Relaxed structures from a DFT study of interstitial H in amorphous In-Ga-Zn oxide (In:Ga:Zn = 4:1:1)

They can include metastable forms and reference structures, such as a clean host or a free molecule. Learned potentials proposed many of the starting structures, and made any amorphous part.

A periodic cell (Ga12HIn48O102Zn12, charge -1), relaxed in HSE06:
175
Lattice="13.239 0 0 0 13.239 0 0 0 13.239" pbc="T T T"
O 7.071 5.41 0.288
O 4.157 9.898 0.276
O 11.09 10.527 0.476
O 11.102 4.964 0.624
O 6.051 7.942 0.611
O 1.633 1.935 0.716
In 0.619 3.912 0.834
O 9.346 7.418 0.79
O 6.777 11.552 0.781
O 3.775 13.19 0.848
Ga 11.693 6.666 0.926
O 8.909 13.207 1.009
Zn 8.661 1.975 1.079
O 0.289 6.071 1.05
In 3.958 7.811 1.054
In 5.368 4.449 1.16
In 4.756 11.5 1.325
In 13.009 0.879 1.426
In 13.203 9.523 1.525
H 11.902 8.208 1.66
O 6.906 2.677 1.826
O 3.722 5.744 1.896
In 7.53 7.005 1.904
O 4.339 2.783 2.139
O 12.557 2.809 2.214
In 10.727 11.587 2.185
Ga 7.747 12.299 2.169
In 2.82 1.095 2.284
O 8.941 5.253 2.266
O 1.471 8.409 2.408
O 1.176 13.019 2.491
O 11.484 0.149 2.644
In 10.801 4.241 2.585
O 9.443 2.565 2.862
O 6.222 5.487 2.935
Ga 5.794 1.714 2.985
O 11.674 6.154 3.046
O 8.925 11.159 2.99
Zn 3.052 3.884 3.136
O 1.203 4.512 3.091
O 4.14 8.244 3.092
O 12.421 10.696 3.058
In 0.729 6.554 3.166
O 4.792 10.994 3.278
O 6.791 0.01 3.417
In 7.74 4.037 3.407
O 7.336 8.508 3.41
O 4.393 0.576 3.681
In 4.425 6.25 3.901
In 10.787 1.509 4.088
O 2.233 2.148 4.101
In 2.43 8.931 4.226
In 0.247 12.392 4.208
In 0.206 3.038 4.253
In 5.54 9.196 4.337
Ga 11.24 7.173 4.508
In 8.524 9.782 4.516
Ga 5.473 12.193 4.49
O 6.627 2.465 4.583
O 11.279 3.631 4.622
O 12.99 7.782 4.632
O 10.422 8.838 4.641
O 3.99 4.375 4.758
O 2.337 6.826 4.798
O 12.723 1.155 4.883
O 1.215 10.463 4.901
In 12.427 9.744 5.1
Ga 3.261 0.832 5.178
O 8.215 5.109 5.154
O 6.659 10.826 5.195
O 9.599 0.34 5.285
O 5.389 7.301 5.43
O 1.768 13.063 5.617
Zn 5.378 3.436 5.716
O 3.787 9.649 5.668
O 12.093 11.716 5.673
In 7.856 1.234 5.79
O 4.341 12.589 5.951
Zn 2.772 3.558 6.182
O 10.727 6.616 6.204
In 9.897 4.646 6.254
Zn 2.557 11.191 6.301
O 4.055 2.026 6.41
O 0.838 3.137 6.357
In 6.99 6.277 6.423
O 9.136 10.6 6.393
Ga 2.107 6.465 6.625
O 7.888 8.151 6.648
In 10.411 12.25 6.734
In 0.5 0.985 6.832
O 8.792 2.764 6.881
O 0.377 5.922 7.042
Zn 4.475 8.34 7.059
In 9.848 8.64 7.054
O 11.996 9.037 7.127
Zn 7.204 11.012 7.143
O 6.887 13.165 7.061
O 6.041 4.405 7.189
O 3.021 5.038 7.335
Zn 12.264 7.14 7.518
O 11.388 3.93 7.565
Ga 13.203 4.229 7.609
In 4.896 0.544 7.686
O 2.634 7.843 7.695
O 11.963 0.76 7.805
O 8.682 5.378 8.046
O 5.698 9.743 8.033
O 1.508 11.301 7.981
O 5.694 6.941 8.092
In 10.427 2.21 8.183
O 9.556 0.266 8.337
O 1.973 1.037 8.297
In 12.976 10.397 8.544
O 10.993 11.166 8.529
In 7.492 3.64 8.553
In 4.587 5.242 8.688
O 6.222 1.766 8.929
In 7.025 8.315 8.872
O 9.094 8.484 9.1
O 7.819 11.282 9.052
In 7.698 0.175 9.209
O 4.196 12.565 9.171
O 0.499 3.786 9.282
O 11.497 6.995 9.299
Zn 1.986 2.551 9.496
In 4.703 10.61 9.594
In 1.93 12.607 9.599
In 11.277 12.995 9.619
O 9.002 2.671 9.692
In 9.76 6.018 9.704
In 2.154 7.769 9.746
O 0.375 8.913 9.805
O 3.545 3.563 9.987
O 6.173 4.467 10.028
In 9.496 10.387 9.965
O 3.467 6.242 10.218
O 13.063 11.998 10.182
O 3.158 9.499 10.3
Zn 5.258 2.679 10.49
O 11.378 1.649 10.574
O 10.91 4.524 10.703
Ga 12.294 7.935 10.72
O 0.491 6.621 10.925
O 6.356 7.983 10.866
O 1.352 1.307 10.956
In 12.964 4.679 10.976
O 11.19 9.546 11.034
Ga 10.082 2.936 11.187
O 10.202 12.083 11.219
O 7.398 0.182 11.252
O 8.559 5.997 11.336
Ga 3.268 4.813 11.377
O 5.627 11.056 11.369
Zn 5.502 12.962 11.425
O 2.58 12.08 11.52
In 6.44 5.983 11.583
O 4.586 1.333 11.658
Ga 12.905 1.517 11.657
In 12.22 11.306 12.034
O 8.415 10.051 12.072
In 2.526 10.069 12.201
O 1.723 4.68 12.342
In 2.767 0.742 12.42
O 12.735 3.159 12.432
O 4.76 4.859 12.419
In 6.343 9.424 12.434
O 11.619 7.458 12.453
In 8.449 12.167 12.457
Zn 1.31 6.635 12.738
O 12.576 0.103 12.814
O 9.238 3.034 12.79
O 2.597 7.959 12.752
In 10.054 8.885 12.798
O 0.585 10.293 12.989
In 9.136 5.193 13.208

A periodic cell (Ga12HIn48O102Zn12, charge -1), relaxed in r2SCAN:
175
Lattice="13.239 0 0 0 13.239 0 0 0 13.239" pbc="T T T"
In 10.075 9.103 0.019
O 6.944 5.469 0.217
O 10.737 11.177 0.241
O 8.955 7.432 0.393
O 11.091 5.051 0.478
O 5.859 8.122 0.626
O 1.66 1.942 0.679
O 3.452 9.99 0.744
In 0.656 3.855 0.782
O 11.918 8.326 0.825
O 3.918 13.201 0.784
Zn 8.556 2.06 0.994
Ga 11.883 6.556 1.044
O 6.827 11.504 0.954
O 8.815 0.138 1.082
In 5.269 4.476 1.102
O 0.436 5.977 1.121
In 3.741 7.873 1.055
In 4.773 11.399 1.31
In 12.965 0.807 1.367
In 0.288 9.515 1.46
O 6.839 2.725 1.775
In 7.399 7.062 1.809
O 3.627 5.783 1.854
H 9.8 9.581 1.948
O 4.289 2.795 2.107
O 8.923 5.255 2.126
In 2.837 1.025 2.227
O 12.514 2.757 2.152
O 1.642 8.261 2.34
In 10.725 11.282 2.312
Ga 7.772 12.402 2.268
O 1.198 12.952 2.38
In 10.764 4.193 2.466
O 11.556 13.175 2.662
O 9.407 2.549 2.803
O 6.186 5.517 2.869
Ga 5.76 1.754 2.97
O 11.638 6.141 2.957
O 12.563 10.539 2.98
O 1.191 4.434 3.148
O 4.222 8.218 3.102
Zn 3.013 3.789 3.17
In 0.855 6.474 3.227
In 7.72 4.074 3.335
O 4.815 10.987 3.312
O 7.393 8.531 3.377
O 8.971 11.542 3.357
O 6.83 0.107 3.575
O 4.395 0.57 3.643
In 4.426 6.231 3.883
In 10.771 1.412 3.953
O 2.207 2.084 4.078
In 0.233 12.365 4.11
In 2.546 8.944 4.195
In 0.15 2.998 4.255
In 5.607 9.186 4.341
Ga 11.22 7.149 4.443
O 6.603 2.542 4.53
O 11.253 3.612 4.54
In 8.555 9.847 4.485
Ga 5.503 12.185 4.507
O 12.995 7.705 4.554
O 3.953 4.363 4.75
O 10.445 8.838 4.691
O 12.707 1.106 4.836
O 2.382 6.834 4.807
O 1.284 10.424 4.851
Ga 3.26 0.805 5.145
O 8.248 5.139 5.06
In 12.526 9.675 5.067
O 6.685 10.823 5.228
O 9.676 0.416 5.362
O 5.43 7.272 5.425
O 1.775 12.997 5.546
In 7.814 1.167 5.647
O 12.089 11.64 5.573
Zn 5.349 3.424 5.687
O 3.862 9.652 5.679
O 4.345 12.582 5.939
O 10.744 6.556 6.139
Zn 2.738 3.516 6.173
In 9.908 4.566 6.159
Zn 2.64 11.179 6.262
O 4.046 2.012 6.386
O 0.822 3.076 6.371
In 7.025 6.231 6.405
O 9.114 10.581 6.446
Ga 2.124 6.448 6.628
O 7.919 8.108 6.695
In 10.44 12.198 6.694
In 0.516 0.913 6.767
O 8.732 2.728 6.818
O 0.386 5.848 6.92
Zn 4.539 8.346 7.044
In 9.901 8.642 7.016
O 6.032 4.377 7.148
O 12.094 8.962 7.09
O 6.924 13.147 7.054
Zn 7.204 11.046 7.177
O 2.996 4.997 7.322
Zn 12.286 7.059 7.404
O 11.373 3.836 7.515
Ga 13.179 4.192 7.602
O 2.676 7.866 7.636
In 4.947 0.541 7.665
O 11.952 0.661 7.693
O 1.54 11.255 7.894
O 8.659 5.333 7.95
O 5.733 9.739 8.033
In 10.368 2.101 8.071
O 5.687 6.917 8.093
O 9.566 0.136 8.329
O 1.951 1.019 8.272
In 7.482 3.585 8.504
In 13.058 10.306 8.501
O 11.027 11.012 8.517
In 4.589 5.187 8.627
In 7.077 8.286 8.806
O 6.227 1.737 8.951
O 9.177 8.42 9.107
O 4.224 12.531 9.106
O 11.568 6.901 9.213
O 7.665 11.247 9.191
In 7.752 0.211 9.328
O 0.493 3.916 9.313
Zn 1.925 2.569 9.432
In 2.042 12.537 9.515
In 11.384 12.942 9.509
O 8.914 2.467 9.643
In 9.717 6.05 9.595
In 2.473 7.98 9.713
In 5.067 10.747 9.713
O 0.488 8.732 9.782
O 3.522 3.528 9.935
O 6.137 4.422 9.978
In 9.498 10.318 10.022
O 3.433 6.233 10.132
O 13.146 11.893 10.104
O 3.29 9.765 10.216
O 11.389 1.64 10.475
Zn 5.246 2.661 10.479
O 10.777 4.46 10.558
Ga 12.245 7.969 10.588
O 6.365 8.028 10.816
O 1.383 1.403 10.935
In 12.784 4.692 11.014
O 10.297 12.048 11.033
Ga 10.006 2.875 11.104
O 8.446 5.866 11.164
Ga 3.177 4.8 11.282
O 11.178 9.322 11.268
O 7.575 0.093 11.409
In 6.351 5.975 11.488
O 2.554 12.178 11.494
Ga 12.917 1.562 11.579
O 4.725 1.332 11.71
O 12.763 6.66 11.754
O 5.467 11.044 11.751
Zn 5.742 12.992 11.878
In 12.243 11.363 11.995
O 8.518 10.121 12.054
In 2.559 10.197 12.141
O 1.573 4.787 12.155
O 4.649 4.843 12.347
In 2.835 0.8 12.369
O 12.658 3.144 12.445
In 6.604 9.384 12.432
O 2.578 7.965 12.454
In 8.861 12.199 12.599
O 12.599 0.144 12.71
O 9.201 3.082 12.726
Zn 1.242 6.709 12.709
O 0.584 10.366 12.893
In 9.059 5.268 13.106

A periodic cell (Ga12HIn48O102Zn12, charge -1), relaxed in HSE06:
175
Lattice="13.239 0 0 0 13.239 0 0 0 13.239" pbc="T T T"
In 10.084 9.102 0.021
O 6.951 5.472 0.221
O 10.771 11.181 0.227
O 8.966 7.428 0.397
O 11.087 5.052 0.499
O 5.886 8.178 0.637
O 1.629 1.969 0.687
O 3.461 9.998 0.735
In 0.636 3.849 0.767
O 11.929 8.301 0.798
O 6.588 11.978 0.845
O 3.74 13.184 0.805
Zn 8.573 2.079 0.992
O 8.884 0.152 1.067
In 5.264 4.511 1.107
O 0.427 5.953 1.141
Ga 11.879 6.546 1.081
In 3.773 7.897 1.067
In 12.96 0.822 1.388
In 4.656 11.456 1.376
In 0.253 9.508 1.475
O 6.843 2.715 1.79
In 7.405 7.084 1.796
O 3.655 5.82 1.863
H 9.856 9.571 1.929
O 4.286 2.848 2.11
O 8.925 5.25 2.135
In 2.793 1.098 2.229
O 12.512 2.777 2.16
Ga 7.714 12.526 2.21
In 10.704 11.331 2.287
O 1.602 8.279 2.38
O 1.173 13.006 2.431
In 10.759 4.194 2.48
O 11.531 13.202 2.66
O 9.411 2.559 2.812
O 6.198 5.544 2.858
Ga 5.735 1.791 2.987
O 11.617 6.144 2.971
O 12.528 10.559 2.967
O 4.199 8.238 3.119
Zn 3.008 3.828 3.189
O 1.183 4.463 3.207
In 0.844 6.486 3.244
O 8.861 11.486 3.19
In 7.71 4.091 3.332
O 4.912 10.993 3.318
O 7.389 8.533 3.375
O 6.841 0.139 3.628
O 4.38 0.592 3.591
In 4.44 6.248 3.881
In 10.771 1.428 3.96
O 2.215 2.114 4.106
In 0.228 12.368 4.129
In 2.524 8.924 4.229
In 0.14 3.013 4.256
In 5.607 9.178 4.343
Ga 11.199 7.159 4.446
In 8.552 9.869 4.444
O 6.598 2.569 4.532
O 11.246 3.61 4.542
Ga 5.569 12.175 4.539
O 12.971 7.713 4.557
O 10.42 8.839 4.673
O 12.706 1.123 4.827
O 3.972 4.392 4.755
O 2.373 6.833 4.821
O 1.26 10.418 4.843
In 12.495 9.683 5.047
Ga 3.272 0.795 5.122
O 8.229 5.124 5.077
O 9.664 0.39 5.321
O 6.697 10.784 5.253
O 5.44 7.275 5.421
In 7.823 1.179 5.615
O 12.069 11.644 5.552
O 1.773 13.012 5.556
Zn 5.342 3.427 5.703
O 3.856 9.655 5.674
O 4.355 12.589 5.895
O 10.725 6.549 6.128
Zn 2.737 3.499 6.156
In 9.895 4.567 6.162
Zn 2.618 11.178 6.255
O 4.049 1.991 6.385
O 0.81 3.092 6.365
In 7.014 6.22 6.414
O 9.13 10.582 6.402
Ga 2.135 6.422 6.637
In 0.503 0.944 6.749
O 7.915 8.074 6.731
In 10.434 12.208 6.687
O 8.738 2.716 6.804
O 0.394 5.861 6.971
Zn 4.551 8.359 7.049
In 9.875 8.657 7.016
O 6.919 13.147 6.976
O 12.057 8.968 7.068
O 6.038 4.365 7.169
Zn 7.235 11.046 7.192
O 3.012 4.971 7.323
Zn 12.261 7.063 7.388
O 11.369 3.834 7.501
In 4.985 0.517 7.628
Ga 13.173 4.194 7.607
O 2.695 7.846 7.624
O 11.943 0.679 7.675
O 1.522 11.21 7.893
O 8.661 5.299 7.966
In 10.363 2.108 8.058
O 5.68 6.898 8.092
O 5.74 9.743 8.097
O 9.573 0.153 8.322
O 1.863 1.018 8.296
In 7.481 3.558 8.504
In 13.035 10.291 8.484
O 11.038 11.034 8.495
In 4.591 5.17 8.641
In 7.069 8.266 8.808
O 6.255 1.681 8.949
O 4.156 12.504 8.993
O 9.153 8.473 9.098
O 11.515 6.927 9.196
O 7.741 11.286 9.164
O 0.494 3.905 9.31
In 7.783 0.2 9.363
Zn 1.917 2.559 9.461
In 2.006 12.524 9.477
In 11.403 12.951 9.484
O 8.941 2.484 9.634
In 9.733 5.986 9.595
In 2.447 7.952 9.673
O 0.469 8.712 9.74
In 4.98 10.778 9.719
O 3.538 3.478 9.98
O 6.131 4.369 9.976
In 9.513 10.326 10.021
O 3.376 6.196 10.111
O 13.141 11.889 10.093
O 3.297 9.681 10.257
O 11.4 1.609 10.506
Zn 5.248 2.561 10.498
O 10.824 4.433 10.533
Ga 12.233 7.956 10.572
O 6.411 7.922 10.807
O 1.399 1.393 10.979
In 12.815 4.677 11.009
O 10.361 12.023 11.01
Ga 10.031 2.872 11.103
O 8.484 5.807 11.172
Ga 3.19 4.78 11.294
O 11.178 9.305 11.27
O 7.685 0.108 11.431
O 2.559 12.124 11.431
In 6.394 5.893 11.475
Ga 12.928 1.547 11.608
O 12.812 6.643 11.695
O 5.537 11 11.69
O 4.806 1.215 11.759
In 12.281 11.365 11.989
O 8.516 10.149 12.106
In 2.543 10.163 12.148
O 1.589 4.77 12.169
Zn 5.941 12.937 12.179
In 2.875 0.737 12.325
O 4.664 4.848 12.35
In 6.604 9.324 12.339
O 12.655 3.146 12.435
O 2.578 7.956 12.531
In 8.987 12.23 12.578
O 12.611 0.137 12.741
O 9.218 3.094 12.717
Zn 1.246 6.687 12.726
O 0.585 10.359 12.916
In 9.067 5.267 13.13

A periodic cell (Ga12HIn48O102Zn12, charge -1), relaxed in r2SCAN:
175
Lattice="13.239 0 0 0 13.239 0 0 0 13.239" pbc="T T T"
O 7.062 5.285 0.112
O 4.159 9.852 0.346
O 10.698 10.972 0.41
O 11.128 4.999 0.498
O 9.237 7.317 0.535
O 6.022 7.809 0.465
O 1.567 1.941 0.706
In 0.621 3.887 0.804
O 3.343 12.861 0.783
O 11.818 8.351 0.934
Zn 8.588 1.963 1.009
In 5.312 4.432 1.028
In 3.902 7.772 0.972
Ga 11.743 6.57 1.141
O 6.018 0.174 1.231
O 0.349 6.029 1.174
O 8.898 13.196 1.152
O 6.981 10.836 1.26
In 4.804 11.525 1.343
In 12.916 0.829 1.398
In 0.141 9.563 1.582
O 6.873 2.788 1.672
In 7.509 6.84 1.686
O 4.237 2.737 1.919
O 3.64 5.733 1.858
Ga 7.444 12.475 2.02
O 8.902 5.153 2.108
In 2.741 0.972 2.224
O 12.502 2.788 2.196
O 1.648 8.371 2.335
H 7.294 9.436 2.324
In 10.74 4.139 2.477
In 10.489 11.48 2.453
O 1.073 12.957 2.46
Ga 5.696 1.616 2.555
O 11.461 0.037 2.675
O 9.389 2.483 2.818
O 6.212 5.495 2.803
O 11.506 6.098 2.989
O 4.299 8.201 3.03
O 7.484 8.768 3.042
Zn 3.064 3.769 3.095
O 12.389 10.608 3.054
O 1.23 4.448 3.151
In 0.923 6.513 3.2
In 7.689 3.975 3.331
O 4.78 10.935 3.319
O 4.448 0.515 3.546
O 7.088 12.999 3.775
In 4.459 6.206 3.85
In 10.78 1.457 4.053
O 2.26 2.076 4.059
In 2.626 8.984 4.139
In 0.224 12.346 4.198
In 0.195 3.001 4.254
In 5.674 9.142 4.329
In 8.762 10.3 4.325
O 6.585 2.375 4.367
Ga 11.178 7.128 4.453
O 12.957 7.693 4.482
Ga 5.559 12.105 4.502
O 11.243 3.58 4.572
O 4.026 4.318 4.686
O 10.37 8.801 4.72
O 2.424 6.864 4.781
O 1.293 10.401 4.827
O 12.734 1.114 4.877
Ga 3.345 0.778 5.089
O 8.21 5.077 5.056
In 12.511 9.652 5.062
O 6.779 10.7 5.191
O 9.681 0.253 5.299
O 5.531 7.257 5.337
In 7.808 1.057 5.54
Zn 5.44 3.331 5.588
O 1.837 13.005 5.562
O 3.926 9.643 5.657
O 12.176 11.608 5.718
O 4.409 12.557 5.899
Zn 2.81 3.514 6.132
O 10.72 6.514 6.144
In 9.89 4.52 6.153
Zn 2.668 11.168 6.242
O 4.091 1.982 6.356
O 0.869 3.094 6.366
In 7.018 6.171 6.44
O 9.13 10.623 6.435
Ga 2.146 6.464 6.607
In 0.563 0.936 6.78
O 8.746 2.64 6.763
O 7.868 8.042 6.776
In 10.491 12.206 6.768
O 0.407 5.858 6.909
In 9.835 8.625 6.93
O 6.011 4.311 7.122
Zn 4.586 8.395 7.058
O 12.063 8.938 7.076
O 6.961 13.121 7.064
Zn 7.223 11.038 7.193
O 3.033 5.009 7.275
Zn 12.266 7.039 7.378
O 11.386 3.824 7.525
In 4.997 0.525 7.645
Ga 13.2 4.2 7.599
O 2.705 7.903 7.582
O 11.982 0.65 7.705
O 1.578 11.186 7.878
O 8.655 5.26 7.954
In 10.377 2.078 8.055
O 5.651 6.92 8.08
O 5.771 9.796 8.081
O 1.948 1.027 8.315
O 9.607 0.12 8.407
In 7.452 3.537 8.5
In 13.057 10.294 8.458
O 11.042 11.009 8.545
In 4.578 5.179 8.645
In 7.065 8.284 8.844
O 6.226 1.712 9.02
O 4.222 12.514 9.042
O 9.204 8.421 9.079
O 11.607 6.816 9.203
O 7.704 11.298 9.237
O 0.481 3.922 9.326
In 7.786 0.234 9.418
Zn 1.916 2.575 9.483
In 2.071 12.486 9.469
In 11.444 12.925 9.55
O 8.925 2.458 9.627
In 9.719 6.036 9.569
In 2.539 8.065 9.648
O 0.526 8.729 9.736
In 5.19 10.857 9.815
O 3.506 3.558 10.001
O 6.143 4.454 10
In 9.511 10.306 9.99
O 3.355 6.254 10.084
O 13.178 11.845 10.117
O 3.453 9.745 10.307
O 11.42 1.617 10.487
Zn 5.223 2.682 10.526
Ga 12.303 7.927 10.522
O 10.717 4.463 10.663
O 6.342 8.155 10.843
O 1.372 1.394 10.968
In 12.763 4.695 11.03
Ga 10.028 2.793 11.096
O 10.42 11.961 11.102
O 8.484 6.05 11.179
O 11.254 9.294 11.221
Ga 3.149 4.883 11.309
O 2.546 12.121 11.432
O 7.782 0.21 11.534
In 6.371 6.111 11.531
Ga 12.922 1.543 11.634
O 12.744 6.669 11.759
O 5.728 11.346 11.774
O 4.72 1.435 11.87
O 8.517 10.053 12.03
In 12.308 11.315 12.053
O 1.551 4.831 12.201
In 2.623 10.19 12.21
Zn 5.989 0.072 12.29
In 2.814 0.737 12.35
O 4.618 5.079 12.37
O 12.648 3.141 12.454
O 2.546 7.987 12.569
In 6.449 9.524 12.57
In 8.967 12.091 12.597
O 12.537 0.114 12.747
O 9.265 2.963 12.736
Zn 1.177 6.759 12.775
In 9.158 5.139 12.988
In 10.111 8.987 13.032
O 0.645 10.377 13.02

A periodic cell (Ga12HIn48O102Zn12, charge -1), relaxed in HSE06:
175
Lattice="13.239 0 0 0 13.239 0 0 0 13.239" pbc="T T T"
O 7.044 5.348 0.123
O 4.067 9.901 0.403
O 10.694 10.963 0.421
O 11.107 5.013 0.509
O 9.188 7.355 0.508
O 6.011 7.907 0.53
O 1.561 1.941 0.732
In 0.628 3.869 0.805
O 3.352 12.883 0.79
O 11.823 8.328 0.916
Zn 8.591 1.981 1
In 5.304 4.479 1.033
In 3.907 7.828 0.998
O 8.884 13.209 1.134
O 6.012 0.196 1.234
O 0.357 5.994 1.185
Ga 11.77 6.555 1.152
O 6.969 10.872 1.234
In 12.924 0.829 1.427
In 4.802 11.535 1.359
In 0.13 9.549 1.575
O 6.87 2.822 1.667
In 7.493 6.882 1.683
O 3.681 5.779 1.846
O 4.234 2.778 1.908
Ga 7.437 12.495 2.012
O 8.903 5.179 2.111
In 2.742 0.981 2.228
O 12.507 2.797 2.2
H 7.276 9.461 2.325
O 1.594 8.365 2.385
Ga 5.679 1.65 2.525
In 10.74 4.151 2.484
In 10.504 11.475 2.463
O 1.077 12.974 2.491
O 11.444 0.045 2.66
O 9.401 2.505 2.807
O 6.226 5.529 2.806
O 11.513 6.105 2.997
O 7.468 8.804 3.044
O 12.396 10.602 3.043
Zn 3.065 3.767 3.119
O 4.257 8.222 3.062
O 1.233 4.46 3.187
In 0.898 6.508 3.224
In 7.687 3.998 3.318
O 4.823 10.961 3.324
O 4.448 0.551 3.532
In 4.466 6.221 3.845
O 7.116 12.98 3.781
In 10.786 1.464 4.036
O 2.263 2.08 4.066
In 2.587 8.958 4.182
In 0.242 12.34 4.215
In 0.193 3.002 4.251
In 5.651 9.16 4.325
In 8.757 10.302 4.324
O 6.603 2.387 4.353
Ga 11.168 7.131 4.462
O 12.943 7.692 4.51
Ga 5.601 12.103 4.523
O 11.242 3.577 4.562
O 4.043 4.338 4.684
O 10.358 8.796 4.722
O 2.409 6.854 4.795
O 1.274 10.395 4.844
O 12.74 1.12 4.862
Ga 3.354 0.775 5.082
O 8.205 5.066 5.061
In 12.487 9.656 5.056
O 6.785 10.677 5.207
O 9.701 0.3 5.315
O 5.54 7.27 5.327
In 7.819 1.07 5.512
Zn 5.446 3.328 5.581
O 1.836 13.018 5.578
O 3.91 9.642 5.66
O 12.148 11.614 5.679
O 4.412 12.561 5.878
Zn 2.819 3.504 6.128
In 9.884 4.518 6.149
O 10.713 6.502 6.139
Zn 2.65 11.168 6.25
O 4.099 1.97 6.359
O 0.865 3.101 6.359
In 7.016 6.172 6.431
O 9.148 10.633 6.421
Ga 2.145 6.448 6.617
In 0.548 0.956 6.771
O 8.74 2.643 6.759
O 7.881 8.013 6.799
In 10.494 12.219 6.761
In 9.823 8.643 6.941
O 0.409 5.866 6.954
O 6.955 13.126 6.995
O 6.022 4.314 7.115
Zn 4.599 8.393 7.058
O 12.041 8.952 7.07
Zn 7.246 11.049 7.208
O 3.044 4.999 7.27
Zn 12.247 7.047 7.37
O 11.385 3.808 7.501
In 5.025 0.501 7.622
Ga 13.194 4.196 7.599
O 2.723 7.881 7.584
O 11.976 0.659 7.701
O 1.558 11.166 7.894
In 10.365 2.076 8.03
O 8.666 5.235 7.957
O 5.664 6.911 8.079
O 5.78 9.788 8.126
O 1.881 1.016 8.336
O 9.614 0.132 8.405
In 7.456 3.521 8.478
In 13.041 10.287 8.469
O 11.055 11.036 8.54
In 4.582 5.181 8.633
In 7.071 8.272 8.854
O 6.251 1.679 9.002
O 4.192 12.498 8.989
O 9.184 8.487 9.07
O 11.555 6.853 9.191
O 7.745 11.338 9.21
O 0.482 3.913 9.319
In 7.812 0.236 9.435
Zn 1.906 2.563 9.504
In 2.044 12.483 9.458
In 11.448 12.937 9.547
O 8.94 2.464 9.617
In 9.745 5.955 9.567
In 2.515 8.041 9.629
O 0.51 8.707 9.708
In 5.106 10.847 9.809
O 3.51 3.549 9.986
O 6.143 4.43 9.965
In 9.513 10.335 9.982
O 3.345 6.244 10.078
O 13.165 11.849 10.128
O 3.429 9.692 10.332
O 11.421 1.586 10.533
Zn 5.213 2.649 10.497
Ga 12.292 7.916 10.519
O 10.786 4.421 10.607
O 6.396 8.083 10.861
O 1.374 1.396 11.009
In 12.803 4.673 11.032
Ga 10.041 2.801 11.09
O 10.432 11.961 11.106
O 8.514 5.949 11.168
O 11.262 9.285 11.231
Ga 3.17 4.867 11.299
O 2.558 12.097 11.402
O 7.785 0.176 11.536
In 6.405 6.04 11.483
Ga 12.922 1.532 11.668
O 12.79 6.645 11.716
O 5.72 11.287 11.739
O 4.712 1.377 11.822
O 8.536 10.067 12.026
In 12.305 11.326 12.06
O 1.582 4.807 12.209
In 2.599 10.177 12.218
Zn 5.992 0.035 12.276
In 2.822 0.701 12.341
O 4.656 5.023 12.335
O 12.663 3.145 12.463
In 6.498 9.51 12.541
O 2.537 7.992 12.626
In 8.987 12.091 12.606
O 9.258 2.99 12.719
O 12.556 0.107 12.784
Zn 1.198 6.725 12.782
In 9.136 5.152 13.033
In 10.121 8.99 13.027
O 0.626 10.38 13.026
